Relaxed crystal structures

CoAlO3 (R32), no spin, relaxed in r2SCAN:
{"group": "R32", "cell": {"a": 4.745, "c": 13.042}, "sites": [["Co", "6c", 0, 0, 0.097], ["Al", "6c", 0, 0, 0.3999], ["O", "9d", 0.3096, 0, 0], ["O", "9e", 0.697, 0, 0.5]]}

CoAlO3 (R-3), relaxed in r2SCANh:
{"group": "R-3", "cell": {"a": 4.759, "c": 12.908}, "sites": [["Co", "6c", 0, 0, 0.3443], ["Al", "6c", 0, 0, 0.1463], ["O", "18f", 0.3046, 0.0005, 0.2493]]}

AlWO3 (R-3), relaxed in r2SCAN:
{"group": "R-3", "cell": {"a": 4.697, "c": 15.128}, "sites": [["W", "6c", 0, 0, 0.3399], ["Al", "6c", 0, 0, 0.1552], ["O", "18f", 0.3211, 0.0139, 0.2392]]}

Be3CO (R-3), relaxed in r2SCAN:
{"group": "R-3", "cell": {"a": 4.667, "c": 13.339}, "sites": [["O", "6c", 0, 0, 0.3979], ["C", "6c", 0, 0, 0.1589], ["Be", "18f", 0.3235, -0.0071, 0.2262]]}

AlWN3 (R-3), relaxed in r2SCAN:
{"group": "R-3", "cell": {"a": 5.036, "c": 13.982}, "sites": [["W", "6c", 0, 0, 0.3631], ["Al", "6c", 0, 0, 0.1514], ["N", "18f", 0.309, -0.0085, 0.2482]]}
